Relaxed point defects in GaAlTe2 (R3m)

Each is one defect in a periodic cell, named by the atoms that it adds and removes. Nearby atoms may have rearranged, and its site needn't be the most stable one. Unless it was free, the lattice is the bulk crystal's, which may come from another functional.

Ga in place of one Te atom (Al12Ga13Te23, charge -3), loosely relaxed in r2SCAN+rVV10:
48
Lattice="-8.1487 2.3523 -8.56 -2.0372 -8.2331 -8.56 -10.1858 1.1762 8.56" pbc="T T T"
Al -10.185 -5.89 -14.64
Te -10.166 -3.534 -13.406
Te -10.182 -5.894 -9.867
Te -6.152 -5.877 -9.719
Te -12.221 -2.389 -9.731
Te -8.171 -2.397 -9.74
Ga -16.305 -4.709 -8.575
Ga -4.088 -4.706 -8.502
Ga -14.276 -1.179 -8.52
Ga -10.192 -1.172 -8.492
Ga -6.126 -1.226 -8.488
Ga -12.139 -4.762 -8.363
Ga -8.248 -4.757 -8.338
Al -16.256 -4.725 -6.099
Al -14.228 -1.154 -6.053
Al -4.121 -4.729 -6.033
Al -10.184 -1.2 -6.011
Al -6.148 -1.239 -6.016
Al -11.694 -4.998 -5.872
Al -8.701 -5.016 -5.84
Te -14.207 -5.862 -4.902
Te -6.172 -5.867 -4.857
Te -16.293 -2.37 -4.852
Te -12.23 -2.408 -4.88
Te -14.293 1.191 -4.85
Te -6.094 1.168 -4.854
Te -8.166 -2.411 -4.826
Te -4.064 -2.373 -4.784
Te -10.166 1.18 -4.807
Ga -10.215 -5.902 -4.035
Te -12.258 -4.71 -1.286
Te -8.138 -4.715 -1.309
Te -14.281 -1.194 -1.248
Te -10.168 -1.161 -1.191
Te -6.129 -1.169 -1.209
Te -2.052 -1.185 -1.249
Te -16.313 2.292 -1.244
Te -12.185 2.34 -1.192
Ga -10.19 -3.556 -0.025
Ga -0.006 -0.005 -0.004
Ga -12.247 -0.022 0.053
Ga -4.083 -0.018 0.068
Ga -8.136 0.075 0.189
Al -10.172 -3.516 2.454
Al -12.208 -0.006 2.528
Al -4.093 0.002 2.548
Al -8.125 0.586 2.684
Te -10.118 -1.167 3.643

Ga in place of one Te atom (Al12Ga13Te23, charge -2, atomic moments summing to 0.4 μB), loosely relaxed in r2SCAN+rVV10:
48
Lattice="-8.1487 2.3523 -8.56 -2.0372 -8.2331 -8.56 -10.1858 1.1762 8.56" pbc="T T T"
Ga -10.202 -5.883 -16.966
Al -10.19 -5.884 -14.482
Te -10.18 -3.53 -13.227
Ga -10.216 -5.9 -9.875
Te -12.237 -2.319 -9.755
Te -6.058 -5.896 -9.733
Te -8.138 -2.294 -9.74
Ga -12.051 -4.806 -8.708
Ga -8.352 -4.815 -8.727
Ga -14.223 -1.154 -8.456
Ga -10.199 -1.179 -8.481
Ga -16.31 -4.705 -8.427
Ga -4.072 -4.726 -8.447
Ga -6.137 -1.161 -8.444
Al -12.215 -4.699 -6.208
Al -8.153 -4.706 -6.221
Al -16.295 -4.71 -5.95
Al -4.064 -4.716 -5.971
Al -14.243 -1.169 -5.985
Al -10.183 -1.171 -5.995
Al -6.121 -1.167 -5.967
Te -10.18 -5.89 -4.886
Te -14.207 -5.868 -4.775
Te -6.146 -5.864 -4.783
Te -12.21 -2.39 -4.775
Te -8.153 -2.4 -4.777
Te -14.283 1.193 -4.766
Te -16.285 -2.345 -4.71
Te -4.054 -2.343 -4.749
Te -10.197 1.167 -4.686
Te -6.109 1.174 -4.665
Te -10.222 -1.235 -1.188
Te -6.086 -1.213 -1.207
Te -2.018 -1.16 -1.154
Te -12.297 2.367 -1.184
Te -12.21 -4.73 -1.136
Te -8.143 -4.696 -1.116
Te -14.277 -1.182 -1.139
Te -16.32 2.378 -1.136
Ga -8.149 0.195 -0.157
Ga -10.196 -3.521 0.133
Ga -12.209 0.018 0.062
Ga -4.094 -0.006 0.08
Al -8.139 -0.013 2.347
Al -12.206 0.014 2.539
Al -10.19 -3.514 2.608
Al -4.075 -0.004 2.565
Te -10.153 -1.135 3.787

Al in place of one Ga atom (Al13Ga11Te24, charge -2), relaxed in r2SCAN+rVV10:
48
Lattice="-8.1487 2.3523 -8.56 -2.0372 -8.2331 -8.56 -10.1858 1.1762 8.56" pbc="T T T"
Al -10.051 -5.975 -14.494
Te -10.141 -3.573 -13.211
Te -6.168 -5.816 -9.854
Te -10.215 -5.879 -9.769
Te -12.242 -2.328 -9.757
Te -8.182 -2.294 -9.714
Ga -16.385 -4.76 -8.49
Ga -12.251 -4.693 -8.511
Ga -8.168 -4.681 -8.521
Ga -14.333 -1.203 -8.507
Ga -10.231 -1.092 -8.476
Ga -6.144 -1.048 -8.463
Al -3.134 -7.601 -7.974
Al -4.048 -5.256 -6.242
Al -16.25 -4.725 -6.015
Al -12.201 -4.72 -6.038
Al -8.137 -4.712 -6.044
Al -6.008 -1.255 -6
Al -14.257 -1.113 -6.034
Al -10.186 -1.124 -5.998
Te -14.095 1.259 -4.961
Te -4.014 -2.537 -4.862
Te -14.21 -5.901 -4.76
Te -10.169 -5.898 -4.79
Te -12.229 -2.361 -4.8
Te -8.147 -2.361 -4.799
Te -16.271 -2.348 -4.779
Te -6.145 -5.848 -4.718
Te -5.971 1.077 -4.691
Te -10.158 1.155 -4.661
Te -6.253 -1.233 -1.283
Te -14.33 -1.012 -1.273
Te -12.321 -4.676 -1.193
Te -8.233 -4.737 -1.183
Te -10.27 -1.206 -1.182
Te -2.087 -1.115 -1.218
Te -12.244 2.381 -1.215
Te -16.411 2.425 -1.093
Ga -4.239 0.001 -0.056
Ga -14.338 -3.351 -0.028
Ga -10.272 -3.561 0.106
Ga -12.28 0.043 0.071
Ga -8.22 -0.017 0.052
Al -3.516 0.319 2.267
Al -8.083 -0.035 2.527
Al -10.217 -3.561 2.586
Al -12.245 -0.041 2.555
Te -10.147 -1.181 3.778

Al in place of one Ga atom (Al13Ga11Te24, charge -4), loosely relaxed in r2SCAN+rVV10:
48
Lattice="-8.1487 2.3523 -8.56 -2.0372 -8.2331 -8.56 -10.1858 1.1762 8.56" pbc="T T T"
Te -10.208 -3.62 -13.414
Te -8.174 -2.385 -9.856
Te -12.245 -2.363 -9.802
Te -10.191 -5.899 -9.725
Te -6.125 -5.889 -9.694
Al -8.185 2.291 -8.581
Ga -16.294 -4.703 -8.519
Ga -12.291 -4.724 -8.487
Ga -8.174 -4.664 -8.453
Ga -14.312 -1.223 -8.485
Ga -10.199 -1.19 -8.518
Ga -6.166 -1.204 -8.493
Ga -4.078 -4.71 -8.416
Al -15.618 -4.317 -6.172
Al -9.428 -0.722 -6.219
Al -12.795 -4.336 -6.112
Al -14.223 -1.892 -6.122
Al -6.71 -0.755 -6.141
Al -8.101 1.822 -6.108
Al -8.22 -4.692 -5.968
Al -4.038 -4.677 -5.945
Te -10.298 -5.833 -4.892
Te -4.186 -2.306 -4.903
Te -11.992 -2.219 -4.851
Te -14.279 1.054 -4.893
Te -6.142 -5.897 -4.819
Te -5.873 1.324 -4.844
Te -14.237 -5.985 -4.603
Te -8.123 -2.434 -4.607
Te -16.364 -2.284 -4.587
Te -10.233 1.238 -4.6
Te -8.186 -4.712 -1.3
Te -2.088 -1.187 -1.306
Te -16.295 2.336 -1.266
Te -12.248 2.321 -1.302
Te -12.234 -4.695 -1.176
Te -14.257 -1.202 -1.174
Te -6.118 -1.174 -1.153
Te -10.193 -1.191 -1.136
Ga -10.151 -3.574 0.109
Ga -12.242 0.039 0.098
Ga -8.15 -0.001 0.144
Ga -4.047 -0.032 0.12
Al -10.214 -3.591 2.596
Al -4.1 -0.065 2.605
Al -12.291 -0.008 2.58
Al -8.099 0.031 2.613
Te -10.208 -1.193 3.734

Al in place of one Te atom (Al13Ga12Te23, charge +1), loosely relaxed in r2SCAN+rVV10:
48
Lattice="-8.1487 2.3523 -8.56 -2.0372 -8.2331 -8.56 -10.1858 1.1762 8.56" pbc="T T T"
Al -10.176 -5.866 -14.637
Te -10.14 -3.525 -13.361
Te -6.068 -5.913 -9.882
Te -12.176 -2.45 -9.854
Te -8.172 -2.407 -9.836
Ga -14.219 -1.292 -8.58
Ga -8.171 2.315 -8.551
Ga -16.333 -4.758 -8.544
Ga -4.077 -4.758 -8.542
Ga -12.48 -4.749 -8.511
Ga -7.94 -4.713 -8.504
Ga -10.185 -1.269 -8.5
Ga -6.173 -1.22 -8.536
Al -10.173 -5.827 -8.169
Al -16.279 -4.705 -6.055
Al -12.529 -4.507 -6.051
Al -7.739 -4.459 -6.068
Al -14.234 -1.159 -6.089
Al -4.058 -4.731 -6.046
Al -10.173 -1.189 -6.015
Al -6.122 -1.149 -6.049
Te -10.149 -5.674 -5.272
Te -14.271 1.237 -4.892
Te -4.075 -2.359 -4.813
Te -16.273 -2.325 -4.842
Te -10.171 1.192 -4.806
Te -6.107 1.209 -4.809
Te -14.308 -5.908 -4.689
Te -6.024 -5.902 -4.657
Te -12.244 -2.251 -4.687
Te -8.121 -2.25 -4.662
Te -12.219 -4.749 -1.284
Te -8.148 -4.749 -1.274
Te -10.246 -1.2 -1.265
Te -6.084 -1.172 -1.266
Te -16.335 2.32 -1.257
Te -12.309 2.297 -1.323
Te -2.06 -1.268 -1.218
Te -14.308 -1.217 -1.235
Ga -8.178 -0.227 -0.061
Ga -10.196 -3.611 -0.001
Ga -12.295 -0.01 0.02
Ga -4.045 0.016 0.02
Al -10.173 -3.527 2.471
Al -12.257 0.039 2.496
Al -8.141 0.06 2.459
Al -4.03 0.066 2.501
Te -10.157 -1.127 3.668

Al in place of one Te atom (Al13Ga12Te23, charge -3), loosely relaxed in r2SCAN+rVV10:
48
Lattice="-8.1487 2.3523 -8.56 -2.0372 -8.2331 -8.56 -10.1858 1.1762 8.56" pbc="T T T"
Al -10.187 -5.864 -14.659
Te -10.166 -3.509 -13.422
Te -10.185 -5.865 -9.86
Te -6.155 -5.851 -9.722
Te -12.224 -2.372 -9.726
Te -8.174 -2.381 -9.743
Ga -16.306 -4.688 -8.592
Ga -4.09 -4.68 -8.509
Ga -14.277 -1.155 -8.519
Ga -10.191 -1.151 -8.497
Ga -6.124 -1.204 -8.5
Ga -12.134 -4.737 -8.34
Ga -8.247 -4.737 -8.334
Al -16.257 -4.701 -6.114
Al -14.229 -1.12 -6.052
Al -4.124 -4.694 -6.039
Al -10.182 -1.17 -6.016
Al -6.146 -1.22 -6.027
Al -11.686 -4.974 -5.845
Al -8.704 -4.991 -5.833
Te -14.21 -5.841 -4.911
Te -6.169 -5.843 -4.864
Te -12.231 -2.371 -4.881
Te -16.296 -2.347 -4.864
Te -6.097 1.195 -4.87
Te -8.166 -2.388 -4.832
Te -4.066 -2.344 -4.776
Te -14.295 1.223 -4.847
Te -10.162 1.211 -4.812
Al -10.2 -5.889 -3.969
Te -12.259 -4.683 -1.309
Te -8.137 -4.692 -1.327
Te -14.278 -1.172 -1.257
Te -2.055 -1.164 -1.257
Te -16.312 2.32 -1.277
Te -10.167 -1.131 -1.2
Te -6.13 -1.143 -1.204
Te -12.175 2.369 -1.19
Ga -12.227 -7.036 -0.026
Ga -10.191 -3.53 -0.044
Ga -12.248 0 0.047
Ga -4.082 0.007 0.063
Ga -8.14 0.105 0.191
Al -10.172 -3.496 2.437
Al -12.212 0.013 2.523
Al -4.093 0.026 2.544
Al -8.129 0.615 2.689
Te -10.119 -1.149 3.63

Al in place of one Te atom (Al13Ga12Te23, charge -2, atomic moments summing to 0.3 μB), loosely relaxed in r2SCAN+rVV10:
48
Lattice="-8.1487 2.3523 -8.56 -2.0372 -8.2331 -8.56 -10.1858 1.1762 8.56" pbc="T T T"
Ga -10.21 -5.878 -16.976
Al -10.189 -5.868 -14.49
Te -10.188 -3.509 -13.236
Al -10.224 -5.888 -10.002
Te -12.242 -2.301 -9.761
Te -6.058 -5.881 -9.74
Te -8.135 -2.285 -9.747
Ga -12.04 -4.801 -8.725
Ga -8.373 -4.816 -8.747
Ga -4.071 -4.712 -8.46
Ga -10.199 -1.165 -8.5
Ga -14.231 -1.141 -8.47
Ga -6.14 -1.141 -8.456
Ga -16.318 -4.692 -8.443
Al -12.213 -4.691 -6.225
Al -8.166 -4.699 -6.243
Al -16.306 -4.693 -5.966
Al -4.069 -4.698 -5.986
Al -14.248 -1.155 -6.001
Al -10.188 -1.161 -6.014
Al -6.119 -1.158 -5.979
Te -10.183 -5.876 -4.888
Te -6.155 -5.851 -4.809
Te -14.216 -5.85 -4.795
Te -12.215 -2.381 -4.793
Te -8.155 -2.394 -4.799
Te -4.051 -2.33 -4.756
Te -14.294 1.207 -4.785
Te -16.286 -2.33 -4.72
Te -10.199 1.177 -4.7
Te -6.111 1.18 -4.671
Te -14.285 -1.167 -1.153
Te -10.228 -1.22 -1.2
Te -6.085 -1.203 -1.217
Te -2.022 -1.149 -1.174
Te -16.328 2.396 -1.151
Te -12.301 2.38 -1.191
Te -12.213 -4.726 -1.146
Te -8.153 -4.682 -1.131
Ga -8.15 0.223 -0.178
Ga -10.204 -3.508 0.116
Ga -12.217 0.03 0.05
Ga -4.093 0.005 0.063
Al -8.143 0.01 2.327
Al -12.21 0.028 2.526
Al -4.081 0.004 2.549
Al -10.192 -3.506 2.592
Te -10.152 -1.125 3.765

Te in place of one Ga atom (Al12Ga11Te25, charge +1), relaxed in r2SCAN+rVV10:
48
Lattice="-8.1487 2.3523 -8.56 -2.0372 -8.2331 -8.56 -10.1858 1.1762 8.56" pbc="T T T"
Al -10.19 -5.878 -14.772
Te -10.171 -3.567 -13.486
Te -10.144 -5.857 -9.769
Te -6.122 -5.855 -9.766
Te -12.255 -2.43 -9.79
Te -8.138 -2.374 -9.765
Ga -16.155 -4.72 -8.522
Ga -12.168 -4.746 -8.453
Ga -8.147 -4.704 -8.457
Ga -10.224 -1.321 -8.475
Ga -4.22 -4.597 -8.376
Ga -6.086 -1.318 -8.425
Al -16.23 -4.694 -6.055
Al -14.263 -1.186 -6.071
Al -12.212 -4.714 -5.976
Al -8.15 -4.709 -5.963
Al -10.184 -1.232 -6.016
Al -6.104 -1.245 -5.962
Al -4.146 -4.656 -5.92
Te -10.145 1.198 -4.929
Te -6.138 1.21 -4.931
Te -16.287 -2.355 -4.787
Te -12.238 -2.337 -4.767
Te -14.255 1.141 -4.774
Te -14.257 -5.887 -4.722
Te -10.186 -5.881 -4.69
Te -6.131 -5.9 -4.675
Te -8.159 -2.356 -4.703
Te -4.06 -2.329 -4.649
Te -15.888 2.016 -1.272
Te -8.195 -4.726 -1.242
Te -12.325 -4.193 -1.194
Te -2.38 -1.364 -1.234
Te -14.252 -1.188 -1.243
Te -6.201 -1.158 -1.231
Te -10.164 -1.058 -1.219
Te -12.101 2.321 -1.218
Ga -6.137 -3.54 0.006
Ga -10.113 -3.388 0.065
Ga -12.243 -0.003 0.082
Ga -4.231 0.049 0.083
Ga -8.168 0.067 0.106
Al -10.138 -3.467 2.53
Al -4.124 0.03 2.546
Al -12.228 -0.003 2.57
Al -8.154 0.017 2.586
Te -10.188 -1.164 3.854
Te -10.155 1.202 8.149

Te in place of one Ga atom (Al12Ga11Te25, charge -1), loosely relaxed in r2SCAN+rVV10:
48
Lattice="-8.1487 2.3523 -8.56 -2.0372 -8.2331 -8.56 -10.1858 1.1762 8.56" pbc="T T T"
Al -10.022 -6.084 -13.922
Te -10.182 -3.51 -13.206
Te -6.102 -5.866 -9.766
Te -10.185 -5.847 -9.786
Te -12.267 -2.373 -9.805
Te -8.137 -2.344 -9.739
Ga -10.224 -1.069 -8.628
Ga -16.302 -4.751 -8.488
Ga -12.252 -4.695 -8.53
Ga -8.14 -4.703 -8.514
Ga -6.197 -1.152 -8.353
Te -19.662 -4.135 -7.707
Al -10.197 -1.2 -6.154
Al -4.01 -4.806 -6.148
Al -12.241 -4.728 -6.054
Al -14.305 -1.181 -6.112
Al -16.383 -4.767 -6.008
Al -8.166 -4.742 -6.045
Al -6.121 -1.242 -5.889
Te -6.081 -5.923 -4.874
Te -16.362 -2.356 -4.876
Te -12.254 -2.326 -4.9
Te -14.256 1.177 -4.854
Te -14.251 -5.9 -4.78
Te -10.201 -5.902 -4.773
Te -4.038 -2.487 -4.82
Te -8.226 -2.409 -4.759
Te -10.273 1.071 -4.734
Te -5.874 0.968 -4.396
Te -12.29 -4.295 -1.705
Te -2.048 -1.184 -1.373
Te -10.182 -1.063 -1.254
Te -8.243 -4.75 -1.2
Te -6.16 -1.202 -1.215
Te -14.381 -1.06 -1.159
Te -12.243 2.355 -1.249
Te -16.469 2.39 -1.031
Ga -14.153 -3.532 -0.081
Ga -10.374 -3.478 -0.118
Ga -3.982 -0.077 -0.072
Ga -6.175 -3.558 -0.004
Ga -12.247 0.02 0.039
Ga -8.16 0.037 0.033
Al -10.274 -3.609 2.379
Al -4.046 -0.029 2.406
Al -12.226 -0.011 2.521
Al -8.172 0 2.497
Te -10.184 -1.232 3.721

Te in place of one Ga atom (Al12Ga11Te25, charge -3), loosely relaxed in r2SCAN+rVV10:
48
Lattice="-8.1487 2.3523 -8.56 -2.0372 -8.2331 -8.56 -10.1858 1.1762 8.56" pbc="T T T"
Al -10.196 -6.014 -13.613
Te -10.182 -3.403 -13.15
Te -12.321 -2.459 -9.872
Te -10.163 -5.916 -9.753
Te -6.034 -5.919 -9.675
Te -8.134 -2.313 -9.738
Ga -10.352 -1.051 -8.713
Ga -16.547 -4.832 -8.556
Ga -12.236 -4.743 -8.526
Ga -8.104 -4.681 -8.546
Ga -14.283 -1.275 -8.509
Te -8.175 1.268 -7.377
Al -9.938 -0.677 -6.271
Al -6.379 -0.662 -6.289
Al -4.047 -4.683 -6.058
Al -12.189 -4.638 -6.072
Al -8.161 -4.644 -6.095
Al -14.184 -1.253 -6.056
Al -16.438 -4.766 -6.036
Te -4.226 -2.307 -4.994
Te -8.14 -2.221 -4.99
Te -14.256 -5.861 -4.905
Te -6.131 -5.886 -4.887
Te -12.09 -2.302 -4.9
Te -14.227 1.154 -4.916
Te -10.171 -5.839 -4.797
Te -16.272 -2.377 -4.816
Te -10.446 1.125 -4.273
Te -5.879 1.113 -4.281
Te -2.289 -1.299 -1.71
Te -16.081 2.235 -1.69
Te -14.178 -1.32 -1.262
Te -12.204 -4.945 -1.155
Te -8.2 -4.758 -1.167
Te -10.166 -1.265 -1.192
Te -6.121 -1.215 -1.098
Te -12.279 2.327 -1.103
Ga -16.119 0.125 -0.144
Ga -10.319 -3.657 0.05
Ga -12.214 -0.084 0.036
Ga -3.865 -0.146 -0.021
Ga -14.075 -3.654 0.052
Ga -8.18 -0.052 0.077
Al -10.193 -3.559 2.528
Al -12.274 -0.05 2.51
Al -3.933 -0.066 2.489
Al -8.165 0.024 2.536
Te -10.19 -1.184 3.776

Te in place of one Ga atom (Al12Ga11Te25, charge -5), loosely relaxed in r2SCAN+rVV10:
48
Lattice="-8.1487 2.3523 -8.56 -2.0372 -8.2331 -8.56 -10.1858 1.1762 8.56" pbc="T T T"
Al -10.242 -5.885 -13.632
Te -10.137 -3.257 -13.228
Te -12.338 -2.542 -10.032
Te -8.018 -2.37 -9.969
Te -10.089 -5.89 -9.661
Te -6.02 -5.918 -9.634
Ga -10.24 -1.207 -8.92
Ga -16.602 -4.769 -8.512
Ga -12.228 -4.714 -8.536
Ga -8.051 -4.583 -8.499
Ga -14.153 -1.265 -8.548
Te -8.399 1.365 -7.384
Al -10.436 -0.846 -6.48
Al -6.638 -0.494 -6.365
Al -12.206 -4.663 -6.077
Al -8.126 -4.417 -6.054
Al -14.136 -1.219 -6.083
Al -11.585 1.402 -6.143
Al -16.462 -4.727 -6.022
Al -4.164 -4.666 -6.013
Te -4.34 -2.24 -5.076
Te -8.401 -1.973 -5.03
Te -14.284 -5.861 -4.911
Te -10.132 -5.795 -4.865
Te -6.253 -5.787 -4.944
Te -16.266 -2.334 -4.88
Te -14.079 1.14 -4.923
Te -12.191 -2.397 -4.808
Te -5.933 1.18 -4.335
Te -10.354 1.824 -3.831
Te -2.321 -1.365 -1.819
Te -16.121 2.326 -1.672
Te -12.181 -4.821 -1.18
Te -14.186 -1.251 -1.188
Te -10.136 -1.159 -1.203
Te -8.17 -4.703 -1.138
Te -6.046 -1.198 -1.102
Te -12.343 2.335 -0.979
Ga -16.203 0.178 -0.166
Ga -10.283 -3.548 0.027
Ga -14.081 -3.614 0.101
Ga -3.744 -0.151 0.055
Ga -12.193 -0.077 0.115
Ga -8.094 -0.057 0.101
Al -10.164 -3.454 2.495
Al -12.295 -0.067 2.577
Al -8.012 0.031 2.551
Te -10.105 -1.114 3.775

Te in place of one Ga atom (Al12Ga11Te25, charge -2, atomic moments summing to 0.6 μB), loosely relaxed in r2SCAN+rVV10:
48
Lattice="-8.1487 2.3523 -8.56 -2.0372 -8.2331 -8.56 -10.1858 1.1762 8.56" pbc="T T T"
Al -10.051 -5.903 -13.805
Te -10.222 -3.389 -12.948
Te -12.276 -2.353 -9.769
Te -10.17 -5.86 -9.746
Te -6.066 -5.883 -9.716
Te -8.117 -2.339 -9.724
Ga -16.384 -4.819 -8.573
Ga -10.205 -1.05 -8.617
Ga -12.248 -4.693 -8.515
Ga -8.114 -4.697 -8.508
Ga -14.33 -1.199 -8.524
Te -19.598 -4.136 -7.582
Al -16.537 -4.788 -6.1
Al -3.957 -4.824 -6.084
Al -8.166 -4.723 -6.052
Al -14.328 -1.179 -6.079
Al -10.197 -1.148 -6.14
Al -12.263 -4.706 -6.046
Al -6.131 -1.112 -6.007
Te -6.097 -5.907 -4.868
Te -16.403 -2.402 -4.923
Te -4.085 -2.423 -4.908
Te -12.249 -2.307 -4.882
Te -14.309 -5.872 -4.847
Te -10.21 -5.888 -4.793
Te -8.183 -2.359 -4.828
Te -14.266 1.173 -4.822
Te -10.28 1.104 -4.687
Te -5.917 0.99 -4.355
Te -12.283 -4.394 -1.727
Te -16.289 2.291 -1.402
Te -2.02 -1.164 -1.347
Te -10.158 -1.089 -1.258
Te -12.201 2.355 -1.255
Te -8.237 -4.741 -1.169
Te -6.155 -1.205 -1.192
Te -14.323 -1.171 -1.133
Ga -10.415 -3.505 -0.132
Ga -14.07 -3.622 -0.023
Ga -3.975 -0.099 -0.039
Ga -12.225 0.013 0.019
Ga -8.154 0.01 0.065
Ga -16.309 0.136 0.071
Al -10.411 -3.811 2.348
Al -4.051 -0.034 2.443
Al -12.209 0.003 2.497
Al -8.196 -0.024 2.529
Te -10.215 -1.281 3.672

Te in place of one Ga atom (Al12Ga11Te25, charge -4, atomic moments summing to 0.4 μB), loosely relaxed in r2SCAN+rVV10:
48
Lattice="-8.1487 2.3523 -8.56 -2.0372 -8.2331 -8.56 -10.1858 1.1762 8.56" pbc="T T T"
Al -10.213 -5.948 -13.597
Te -10.179 -3.334 -13.149
Te -12.338 -2.453 -9.944
Te -8.084 -2.315 -9.833
Te -10.126 -5.871 -9.705
Te -6.009 -5.875 -9.706
Ga -10.309 -1.089 -8.766
Ga -16.555 -4.776 -8.537
Ga -12.229 -4.684 -8.53
Ga -8.05 -4.625 -8.539
Ga -14.229 -1.238 -8.517
Te -8.343 1.368 -7.376
Al -6.551 -0.563 -6.331
Al -10.294 -0.518 -6.318
Al -11.86 1.849 -6.175
Al -4.086 -4.681 -6.052
Al -12.175 -4.591 -6.073
Al -8.092 -4.565 -6.092
Al -14.182 -1.207 -6.06
Al -16.436 -4.722 -6.032
Te -8.299 -2.107 -5.068
Te -6.131 -5.989 -5.023
Te -4.298 -2.28 -5.045
Te -14.25 -5.823 -4.908
Te -14.166 1.168 -4.904
Te -10.135 -5.794 -4.841
Te -16.274 -2.345 -4.825
Te -12.139 -2.275 -4.846
Te -5.893 1.15 -4.323
Te -10.331 1.289 -4.004
Te -2.268 -1.328 -1.787
Te -16.103 2.311 -1.673
Te -12.185 -4.846 -1.211
Te -8.182 -4.71 -1.156
Te -14.187 -1.247 -1.217
Te -10.158 -1.222 -1.145
Te -6.109 -1.2 -1.137
Te -12.297 2.364 -1.048
Ga -3.82 -0.131 -0.088
Ga -16.173 0.185 -0.149
Ga -14.061 -3.612 0.056
Ga -10.303 -3.624 0.065
Ga -12.212 -0.044 0.088
Ga -8.132 -0.025 0.085
Al -10.193 -3.523 2.538
Al -8.093 0.049 2.539
Al -12.295 -0.033 2.553
Te -10.152 -1.14 3.764

Te in place of one Al atom (Al11Ga12Te25, charge +1), loosely relaxed in r2SCAN+rVV10:
48
Lattice="-8.1487 2.3523 -8.56 -2.0372 -8.2331 -8.56 -10.1858 1.1762 8.56" pbc="T T T"
Te -10.158 -3.659 -13.441
Te -10.192 -5.865 -9.76
Te -6.134 -5.872 -9.801
Te -12.237 -2.378 -9.787
Te -8.152 -2.361 -9.73
Ga -16.243 -4.654 -8.54
Ga -12.236 -4.712 -8.484
Ga -8.16 -4.722 -8.467
Ga -14.242 -1.162 -8.509
Ga -4.166 -4.659 -8.437
Ga -10.214 -1.301 -8.426
Ga -6.115 -1.254 -8.425
Te -8.124 1.134 -6.75
Al -16.252 -4.652 -6.064
Al -3.992 -4.781 -5.953
Al -12.255 -4.738 -6
Al -8.135 -4.728 -5.985
Al -14.277 -1.174 -6.025
Al -10.261 -1.31 -5.94
Al -6.017 -1.306 -5.939
Te -10.193 -5.891 -4.75
Te -16.309 -2.342 -4.77
Te -10.184 1.147 -4.818
Te -6.069 1.138 -4.814
Te -14.228 1.172 -4.752
Te -14.31 -5.905 -4.741
Te -6.101 -5.89 -4.721
Te -12.309 -2.413 -4.709
Te -8.139 -2.38 -4.719
Te -3.991 -2.435 -4.685
Te -16.206 2.29 -1.253
Te -8.145 -4.668 -1.23
Te -12.221 -4.514 -1.225
Te -2.137 -1.253 -1.21
Te -14.271 -1.17 -1.216
Te -6.127 -1.158 -1.238
Te -10.183 -1.127 -1.222
Te -12.21 2.336 -1.235
Ga -12.224 -6.949 -0.554
Ga -10.104 -3.442 0.12
Ga -12.237 0 0.077
Ga -8.146 0.029 0.07
Ga -4.14 0.047 0.05
Al -8.144 -0.004 2.549
Al -4.107 0.05 2.522
Al -10.261 -3.533 2.596
Al -12.217 -0.028 2.561
Te -10.163 -1.16 3.821

Te in place of one Al atom (Al11Ga12Te25, charge -1), loosely relaxed in r2SCAN+rVV10:
48
Lattice="-8.1487 2.3523 -8.56 -2.0372 -8.2331 -8.56 -10.1858 1.1762 8.56" pbc="T T T"
Te -10.137 -3.574 -13.17
Te -10.221 -5.919 -9.8
Te -6.093 -5.84 -9.778
Te -12.31 -2.429 -9.837
Te -8.126 -2.314 -9.735
Ga -10.271 -1.164 -8.626
Ga -12.23 -4.726 -8.499
Ga -8.185 -4.71 -8.54
Ga -14.269 -1.24 -8.457
Ga -4.086 -4.716 -8.416
Ga -6.135 -1.123 -8.376
Ga -16.4 -4.726 -8.322
Te -8.008 1.471 -6.821
Al -8.111 -4.69 -6.071
Al -10.164 -1.109 -6.147
Al -3.892 -4.828 -5.951
Al -12.147 -4.698 -6.034
Al -14.246 -1.226 -5.995
Al -6.059 -1.018 -5.891
Al -16.383 -4.799 -5.806
Te -6.092 -5.914 -4.855
Te -8.162 -2.327 -4.863
Te -10.084 1.258 -4.919
Te -14.15 -5.858 -4.776
Te -10.113 -5.867 -4.773
Te -4.078 -2.459 -4.831
Te -12.153 -2.336 -4.807
Te -14.158 1.174 -4.826
Te -16.28 -2.349 -4.724
Te -5.736 0.955 -4.218
Te -2.314 -1.303 -1.601
Te -12.261 -4.592 -1.312
Te -16.268 2.33 -1.288
Te -6.23 -1.262 -1.195
Te -8.202 -4.756 -1.099
Te -14.288 -1.18 -1.118
Te -10.233 -1.199 -1.15
Te -12.308 2.34 -1.093
Ga -4.139 -0.024 -0.097
Ga -8.192 -0.006 0.094
Ga -10.235 -3.558 0.169
Ga -12.253 -0.022 0.157
Al -4.03 0.014 2.384
Al -12.205 -0.025 2.629
Al -8.113 0.001 2.563
Al -10.274 -3.596 2.667
Te -10.118 -1.178 3.827
Ga -10.459 1.142 7.927
